Relaxed structures: amorphous Ta37Hf35Ge22W6 oxide

A learned potential made each cell by melting and quenching, and DFT then relaxed it at 0 K.

A cell of the glass, with its volume free (Ge7Hf11O72Ta12W2), relaxed in r2SCAN+rVV10:
104
Lattice="11.3023 0 0 0 11.3023 0 0 0 11.3023" pbc="T T T"
O 10.564 8.976 0.001
O 8.726 4.878 0.071
O 9.297 1.503 0.37
O 4.691 5.175 0.419
Ge 8.652 6.603 0.543
Ge 3.524 3.852 0.596
Hf 5.577 1.574 0.669
O 1.933 4.339 0.919
O 7.073 7.186 1.06
O 6.979 2.847 1.219
Hf 6.713 9.34 1.159
Hf 0.22 5.226 1.36
O 1.136 8.573 1.364
O 3.361 10.643 1.538
O 6.396 0.055 1.651
O 10.459 3.624 1.695
O 9.94 6.769 1.696
Ta 8.809 2.623 1.826
O 4.895 8.145 1.775
Ta 3.048 8.913 1.805
O 8.748 9.663 1.83
Ta 5.258 6.248 1.87
Ta 10.558 9.322 1.943
O 4.184 2.897 1.972
O 11.286 11.015 2.352
O 3.701 5.92 2.812
O 8.578 1.129 2.924
O 1.775 2.014 3.04
O 6.369 5.431 3.108
O 0.863 6.027 3.098
O 6.666 9.408 3.208
O 8.444 3.822 3.383
Ge 0.703 0.763 3.557
O 2.691 8.425 3.57
O 10.553 8.482 3.644
Ta 7.279 11.13 3.567
Hf 3.278 2.979 3.869
Ge 10.974 6.869 4.116
O 5.931 0.691 4.401
O 10.737 1.624 4.429
Ta 6.992 4.178 4.458
Hf 2.78 6.679 4.549
O 5.21 3.39 4.587
O 1.425 11.012 4.767
O 9.829 5.805 4.865
O 2.715 4.571 5.023
O 4.743 7.252 5.022
O 3.576 1.39 5.149
O 8.338 10.785 5.213
O 0.9 7.164 5.355
O 7.44 2.49 5.518
O 3.851 9.902 5.801
Ge 2.74 11.23 5.893
O 7.182 5.259 5.963
Hf 5.428 1.863 6.107
Ge 11.154 1.989 6.081
O 1.451 2.677 6.215
O 6.319 9.167 6.202
W 4.682 8.312 6.5
O 10.035 3.287 6.563
O 2.89 7.426 6.572
Hf 10.116 5.422 6.782
Ta 7.488 10.522 6.838
O 1.173 9.571 7.023
O 5.92 0.261 7.121
Ta 2.369 4.143 7.123
O 10.92 0.714 7.189
O 0.834 5.262 7.207
O 4.038 4.99 7.337
O 10.423 7.256 7.257
Ta 0.998 7.76 7.345
Hf 8.238 2.687 7.384
O 3.852 2.391 7.522
O 2.398 0.378 7.596
O 6.287 3.187 7.574
O 5.586 7.194 7.643
Hf 5.963 5.234 7.681
O 8.267 0.778 7.925
O 8.387 9.303 8.003
O 8.644 4.886 8.128
O 4.131 9.138 8.287
Hf 0.566 10.857 8.536
O 2.191 3.54 8.933
W 2.964 1.759 9.047
O 1.839 7.31 8.989
O 11.177 8.761 9.004
O 8.459 2.808 9.486
O 10.062 10.945 9.541
O 1.329 1.244 9.573
O 6.456 5.103 9.621
Ta 9.278 9.094 9.674
O 3.935 0.352 9.791
Ge 8.052 4.486 9.801
Ta 3.8 9.711 9.978
O 1.82 9.993 10.003
Hf 8.405 0.784 10.107
O 8.774 7.322 10.239
O 6.47 1.117 10.366
Ta 1.036 8.107 10.604
O 3.907 2.597 10.694
O 7.978 10.035 10.721
O 5.382 9.567 10.932
O 0.399 6.394 11.026
O 3.037 8.199 11.158

A cell of the glass, with its volume free (Ge7Hf11O72Ta12W2), relaxed in r2SCAN+rVV10:
104
Lattice="11.0134 0 0 0 11.0134 0 0 0 11.0134" pbc="T T T"
O 3.168 9.406 0.045
O 6.941 0.31 0.067
O 0.85 5.149 0.286
O 6.918 5.567 0.339
Ta 6.973 2.047 0.601
O 5.078 2.495 0.602
Hf 2.682 4.87 0.851
Ta 9.63 9.046 0.956
O 8.836 2.22 1.158
O 2.534 7.038 1.239
Ge 6.147 9.076 1.307
O 0.589 9.209 1.3
O 9.159 6.951 1.691
Ge 3.317 10.126 1.676
Ge 6.114 5.862 1.889
O 5.565 7.528 1.931
O 7.727 9.468 1.936
O 5.039 10.328 1.91
O 2.348 0.487 1.985
O 2.92 3.146 1.959
Ge 4.698 2.987 2.271
O 4.749 4.825 2.259
O 0.361 3.004 2.441
O 6.564 2.521 2.496
Ta 9.781 2.078 2.79
O 9.854 9.627 2.805
O 2.65 9.083 2.908
O 2.105 5.279 3.009
O 7.305 5.444 3.098
W 2.259 7.032 3.082
O 0.071 0.739 3.325
Hf 1.877 1.946 3.265
Ge 8.683 6.538 3.345
O 0.63 7.595 3.501
O 8.365 0.77 3.641
O 4.383 1.94 3.702
Hf 0.761 9.814 3.679
O 9.135 3.204 4.07
O 8.071 7.953 4.141
Ta 8.35 9.83 4.11
Hf 6.365 1.322 4.196
O 3.652 7.205 4.348
O 6.453 10.308 4.347
O 9.496 5.652 4.596
O 1.878 0.396 4.923
O 10.258 9.562 5.087
O 1.6 2.897 5.206
O 6.76 3.165 5.164
O 1.931 8.907 5.354
Ta 8.344 4.315 5.463
O 4.258 10.05 5.589
W 3.551 8.388 5.848
O 3.973 4.213 5.98
O 7.094 5.682 5.969
O 1.404 5.75 6.039
O 8.1 9.939 6.094
O 5.974 1.09 6.186
Ge 2.256 4.275 6.205
O 5.558 7.991 6.186
Ta 1.621 1.362 6.525
Hf 6.061 10.074 6.591
Hf 5.329 2.958 6.75
Ta 9.745 8.823 6.826
O 10.923 0.693 6.943
O 9.294 3.653 6.904
O 8.758 7.301 6.983
O 3.56 1.691 7.122
O 3.099 7.194 7.151
O 0.416 8.161 7.244
Ta 6.781 6.954 7.339
Ge 1.4 6.759 7.648
O 1.736 3.372 7.717
O 6.853 3.719 7.841
O 3.872 9.421 7.979
O 5.274 5.993 8.14
O 6.929 8.777 8.116
O 0.233 5.653 8.343
O 9.487 9.752 8.43
O 1.697 0.955 8.538
O 5.97 10.945 8.597
Hf 8.627 3.018 8.735
O 4.643 3.345 8.754
O 8.537 1.013 8.852
Hf 10.678 0.394 9.004
Ta 3.115 2.202 9.067
O 7.487 6.12 9.059
O 10.585 2.392 9.368
O 1.996 7.168 9.383
Ta 5.831 4.863 9.543
Ta 4.498 10.094 9.525
Hf 7.734 10.136 9.544
Hf 0.455 4.215 9.609
O 0.894 9.827 9.606
O 9.435 4.573 9.955
O 3.832 0.771 10.063
O 7.112 3.26 10.178
O 2.308 3.371 10.298
O 4.351 5.215 10.633
Hf 8.79 6.37 10.629
Ta 1.355 8.396 10.625
O 5.808 9.078 10.557
O 10.537 7.635 10.684
O 8.2 8.376 10.65
O 9.595 10.56 10.858

A cell of the glass, with its volume free (Ge7Hf11O72Ta12W2), relaxed in r2SCAN+rVV10:
104
Lattice="11.5206 0 0 0 11.5206 0 0 0 11.5206" pbc="T T T"
O 10.378 5.654 0.041
O 1.936 0.043 0.147
O 7.961 1.904 0.256
Ta 2.466 4.066 0.545
O 5.356 7.043 0.496
Hf 0.668 9.83 0.636
O 0.686 7.887 0.743
O 8.261 6.807 1.012
Hf 8.306 8.927 1.235
O 1.628 2.678 1.407
O 10.235 9.606 1.526
O 11.386 0.212 1.575
O 4.01 4.599 1.558
O 1.361 5.325 1.731
O 3.432 7.858 1.805
Ge 7.987 2.577 1.866
O 8.725 4.163 1.887
Hf 1.925 0.857 1.981
O 8.168 10.779 2.172
O 3.886 1.178 2.305
Hf 4.828 6.223 2.303
Ge 8.157 5.73 2.448
O 1.847 10.152 2.37
O 6.397 2.504 2.597
W 9.842 11.373 2.562
O 9.229 1.599 2.706
O 7.032 8.466 2.691
O 6.527 5.477 2.905
Ge 3.057 9.069 3.009
O 4.583 9.946 3.21
Ge 1.638 5.334 3.459
Ta 5.038 1.658 3.675
O 9.11 6.419 3.734
O 1.16 1.058 3.844
O 3.305 5.962 3.771
Ge 5.921 9.006 3.878
O 0.389 6.348 4.109
O 5.102 7.459 4.192
O 10.256 10.93 4.201
O 6.412 0.54 4.311
O 1.823 3.807 4.283
O 2.531 8.407 4.559
O 4.44 3.058 4.792
O 3.718 0.44 4.887
Ta 10.334 6.552 5.211
O 10.625 8.546 5.275
Ta 1.973 0.628 5.404
O 6.507 9.563 5.41
Ta 3.827 6.848 5.611
O 10.165 4.618 5.779
Ge 6.865 11.247 5.785
Ta 3.024 3.863 5.863
O 0.936 10.606 5.878
O 2.344 5.647 6.038
O 8.533 11.351 6.116
O 4.741 5.286 6.246
Hf 1.134 8.506 6.184
O 1.949 2.254 6.308
Hf 10.173 10.284 6.364
O 0.189 6.809 6.749
O 9.166 6.713 6.782
O 5.295 7.656 6.902
O 5.892 0.421 7.04
O 2.954 8 7
O 7.3 4.805 7.101
Ta 9.132 4.619 7.352
O 0.095 9.206 7.731
O 10.634 0.255 7.759
O 3.383 3.61 7.776
O 9.106 9.211 7.793
Hf 5.951 5.954 7.934
Ge 4.395 8.783 8.035
O 8.989 2.898 8.184
Hf 10.506 7.578 8.293
O 3.386 10.177 8.304
O 6.029 9.695 8.454
O 4.112 1.16 8.853
O 9.829 5.513 8.873
Ta 5.908 0.187 8.96
O 1.412 0.877 9.222
Ta 4.425 3.074 9.212
O 7.204 6.954 9.188
O 6.272 2.247 9.313
O 5.249 4.781 9.309
Hf 7.773 8.899 9.274
O 7.756 0.297 9.396
W 11.228 0.443 9.412
O 4.434 7.651 9.406
O 0.47 7.07 9.594
Ta 8.2 2.3 9.894
Hf 3.075 11.183 10.03
O 9.398 7.873 10.076
O 10.181 1.677 10.197
O 7.983 4.121 10.348
O 11.205 10.445 10.376
O 4.989 11.075 10.527
Hf 8.699 5.978 10.606
O 3.542 3 10.822
O 1.144 4.445 10.768
O 2.689 9.298 10.972
O 7.475 9.474 11.129
O 2.75 6.203 11.199
Ta 0.573 6.267 11.235
Ta 3.782 7.702 11.222

A cell of the glass, with its volume free (Ge7Hf11O67Ta10W2), relaxed in r2SCAN+rVV10:
97
Lattice="10.8966 0 0 0 10.8966 0 0 0 10.8966" pbc="T T T"
Hf 9.136 3.53 0.08
O 4.686 0.287 0.208
O 4.626 5.479 0.241
O 10.864 2.388 0.284
O 10.109 5.313 0.282
Hf 8.844 6.905 0.423
O 7.5 5.198 0.454
O 9.359 8.912 0.512
O 2.514 2.113 1.132
O 1.046 7.131 1.096
O 6.767 9.07 1.086
Ge 5.96 4.868 1.224
O 3.898 8.787 1.171
Ta 2.039 8.858 1.273
Ge 8.31 10.219 1.28
Ta 5.306 10.104 1.595
O 5.488 3.259 1.831
O 6.838 0.629 1.939
O 8.462 3.025 1.923
O 1.505 10.482 1.927
Hf 0.637 1.439 1.953
O 9.667 0.34 2.088
O 2.778 4.991 2.142
Ge 1.571 6.159 2.449
O 8.877 6.927 2.433
O 5.756 5.958 2.565
Hf 3.361 3.183 2.721
Ta 7.153 2.267 3.017
O 8.262 9.537 3.026
O 1.192 3.047 3.129
O 2.338 7.714 3.081
O 4.696 10.387 3.324
O 0.405 5.685 3.632
O 0.185 0.973 3.954
Ta 8.687 7.828 4.019
O 2.949 1.729 4.117
O 10.462 9.017 4.123
O 6.894 3.886 4.188
Ta 9.486 10.749 4.16
O 8.252 1.331 4.266
O 5.588 1.772 4.272
O 4.37 4.137 4.28
Ta 5.632 5.753 4.437
O 7.189 6.847 4.639
Ge 2.856 7.962 4.771
O 4.319 7.033 4.869
Ta 1.187 2.29 5.026
Hf 4.126 0.316 5.087
O 2.886 9.613 5.178
O 8.196 9.424 5.333
O 9.852 7.037 5.369
O 9.681 4.539 5.508
W 0.249 5.546 5.524
O 1.505 4.179 5.559
O 1.514 7.189 5.612
W 5.65 3.1 5.703
O 10.483 2.393 6.128
O 5.658 10.517 6.092
O 10.287 10.674 6.068
O 5.661 4.888 6.243
Hf 10.877 8.712 6.256
O 1.759 1.062 6.359
O 4.335 2.161 6.413
Ge 6.976 9.545 6.597
O 7.085 2.649 6.773
O 6.405 7.958 6.945
Hf 8.954 3.557 7.205
O 0.316 5.768 7.415
O 1.496 9.079 7.509
Ta 0.085 0.986 7.599
O 7.963 5.213 7.561
O 9.541 8.313 7.559
O 9.134 1.655 8.023
O 7.728 10.161 8.065
Hf 6.772 6.563 8.202
O 0.8 2.452 8.503
O 4.884 5.985 8.492
O 5.478 0.891 8.621
Ge 2.396 8.586 8.868
O 4.03 9.27 8.91
O 10.61 10.581 8.905
Hf 7.393 1.137 9.006
O 9.87 4.221 9.001
O 2.282 6.809 9.118
O 2.615 0.787 9.341
O 3.671 3.481 9.335
Hf 9.185 9.212 9.281
Ge 4.185 0.088 9.408
Ta 0.201 5.677 9.364
Ta 3.602 5.305 9.617
O 7.699 7.514 9.695
O 10.31 7.33 9.753
O 7.631 2.856 9.916
Hf 1.989 2.537 10.073
O 1.658 4.681 10.158
O 1.69 9.166 10.374
O 8.165 0.004 10.469

A cell of the glass, with its volume free (Ge7Hf11O69Ta12W), relaxed in r2SCAN+rVV10:
100
Lattice="11.1743 0 0 0 11.1743 0 0 0 11.1743" pbc="T T T"
Hf 10.44 6.86 0.145
O 5.874 9.952 0.337
O 8.882 5.461 0.391
O 0.519 1.484 0.577
O 2.165 3.751 0.595
Ta 7.148 4.865 0.622
O 8.586 1.13 0.837
Ge 2.143 1.993 0.833
O 0.787 7.981 0.934
O 5.084 5.098 0.982
O 3.06 9.282 0.957
O 8.762 8.137 1.119
W 8.503 9.861 1.178
O 7.07 3.217 1.454
O 3.037 6.33 1.472
Ge 4.685 9.412 1.534
O 10.168 10.329 1.496
O 0.154 5.709 1.698
Hf 10.354 1.233 1.977
O 5.236 7.882 2.118
O 6.817 5.872 2.336
O 2.774 1.649 2.441
O 10.908 3.054 2.791
Ta 4.772 6.133 2.773
Hf 1.545 7.019 2.761
O 7.757 10.241 2.826
O 4.772 10.558 2.824
O 4.347 4.302 3.243
Hf 7.428 2.656 3.328
O 8.564 4.356 3.334
Ta 10.549 4.937 3.275
O 5.571 1.85 3.408
O 0.251 0.539 3.538
O 9.509 6.564 3.492
Ta 3.845 0.771 3.683
O 9.028 1.554 3.685
O 1.1 8.711 3.691
O 0.916 5.685 4.113
O 3.344 6.859 4.053
Ta 7.774 6.081 4.178
O 7.644 7.982 4.344
O 2.548 10.909 4.517
Ge 4.906 3.312 4.611
O 5.7 6.268 4.591
O 9.951 9.63 4.717
Ta 0.745 10.199 4.744
Ta 8.102 9.76 4.8
Hf 10.764 2.14 4.851
O 6.609 3.729 4.866
O 10.28 4.131 5.125
O 1.459 2.833 5.164
O 3.979 1.942 5.264
O 6.066 10.074 5.342
O 3.931 4.406 5.773
O 8.412 5.68 5.914
Hf 4.131 6.424 5.928
O 8.287 0.093 6.093
O 11.037 0.494 6.054
Ta 2.196 3.784 6.535
O 1.425 9.663 6.466
O 9.733 2.391 6.722
O 7.91 8.785 6.813
Ta 9.443 4.385 6.903
Ge 6.178 9.312 6.872
O 2.422 5.894 7.043
O 5.021 7.957 7.122
Ge 9.566 0.617 7.163
O 0.475 4.313 7.239
O 11.035 7.705 7.293
O 7.758 3.876 7.631
O 5.318 5.484 7.685
Ge 0.474 9.249 7.845
O 5.443 2.485 7.921
O 2.553 2.608 7.912
O 10.178 10.261 8.107
Hf 0.602 6.142 8.167
O 9.867 5.47 8.366
O 6.463 10.071 8.471
Ta 6.204 4.011 8.602
O 8.736 1.094 8.755
O 3.987 10.972 8.751
Hf 8.504 8.995 8.857
Hf 3.936 1.726 9.063
Hf 5.359 7.039 9.07
O 1.486 8.983 9.24
O 7.116 7.736 9.349
O 9.894 8.031 9.812
Ge 5.219 10.253 9.796
O 3.466 6.355 9.942
O 4.373 8.622 9.878
O 4.377 3.697 9.958
O 5.936 0.872 10.106
O 6.333 5.452 10.072
O 0.89 6.309 10.132
O 7.357 3.198 10.155
Ta 7.74 1.336 10.293
O 8.223 10.298 10.515
Hf 2.334 8.041 10.732
O 3.2 1.308 10.862
Ta 3.516 4.889 11.159

A cell of the glass, with its volume free (Ge6Hf11O70Ta12W2), relaxed in r2SCAN+rVV10:
101
Lattice="11.2159 0 0 0 11.2159 0 0 0 11.2159" pbc="T T T"
O 10.818 4.812 0.056
O 6.345 5.612 0.167
O 8.342 0.664 0.294
Ta 1.359 5.665 0.277
O 10.279 9.742 0.328
O 0.405 7.386 0.379
O 0.611 0.334 0.84
Hf 3.029 3.173 1.008
O 6.128 10.734 1.211
O 3.135 10.414 1.356
O 6.882 2.251 1.601
O 4.725 4.137 1.731
O 4.206 1.59 1.79
O 2.179 4.946 1.753
Ta 5.875 5.682 1.972
Ge 4.636 11.002 2.108
O 4.666 7.032 2.242
Hf 7.673 0.227 2.317
O 1.556 2.314 2.369
O 7.509 6.621 2.472
O 9.753 0.876 2.597
Ta 0.379 0.457 2.738
O 8.136 9.577 2.872
O 1.99 7.575 2.978
Hf 5.444 2.699 3.118
O 10.277 7.543 3.225
Ta 8.499 7.864 3.436
O 4.62 9.633 3.352
O 5.797 0.634 3.453
O 0.245 10.013 3.495
Ta 3.671 8.032 3.629
O 9.026 3.488 3.677
O 6.125 4.7 3.757
O 3.703 3.04 3.945
O 2.226 0.576 4.087
Ge 2.101 2.413 4.088
O 0.049 1.718 4.337
O 8.024 0.88 4.35
Hf 0.644 8.097 4.356
W 9.448 2.06 4.516
O 2.47 9.158 4.89
O 3.952 6.966 5.1
O 6.109 2.584 5.184
O 8.24 7.633 5.252
O 0.57 6.412 5.486
Ge 2.689 10.782 5.51
Hf 6.154 0.442 5.553
O 1.689 3.148 5.6
Ta 6.174 4.395 5.759
O 4.269 0.027 5.956
O 8.012 4.899 6.02
O 7.126 10.087 6.047
O 9.243 2.458 6.256
O 4.296 4.62 6.279
O 6.026 6.378 6.421
O 0.411 8.612 6.444
Ge 4.161 6.411 6.848
O 9.955 10.751 6.754
O 1.602 11.042 6.847
Ta 8.004 6.621 6.901
Hf 2.592 3.718 7.19
O 7.017 1.068 7.304
O 2.32 5.8 7.31
O 9.843 6.526 7.342
Ta 0.526 6.764 7.363
O 3.759 8.018 7.612
O 6.444 3.8 7.717
Ta 0.181 10.084 7.71
Hf 8.132 10.548 7.73
O 7.837 8.403 7.795
O 3.79 2.312 7.99
Hf 8.144 2.613 8.029
O 1.002 3.307 8.306
O 9.558 3.959 8.699
O 4.574 5.89 8.667
O 7.328 6.241 8.776
O 0.539 8.294 8.81
O 8.971 1.009 8.906
O 0.399 5.743 9.089
O 9.804 9.787 9.07
O 0.713 11.028 9.422
Ta 3.773 7.763 9.504
O 7.224 9.983 9.546
Ge 4.314 2.047 9.604
W 11.085 3.865 9.648
Hf 6.036 4.78 9.558
Ta 7.268 8.153 9.635
O 3.016 9.418 9.894
O 7.356 3.093 10.018
O 5.653 1.024 10.117
O 5.48 7.972 10.254
Hf 10.115 0.32 10.445
O 10.788 2.251 10.436
O 4.582 3.572 10.447
Ta 10.502 8.322 10.441
O 2.955 1.506 10.626
O 2.8 6.628 10.619
O 1.881 3.965 10.661
O 8.761 7.613 10.675
Hf 2.196 10.935 10.92
Ge 6.966 1.741 11.101
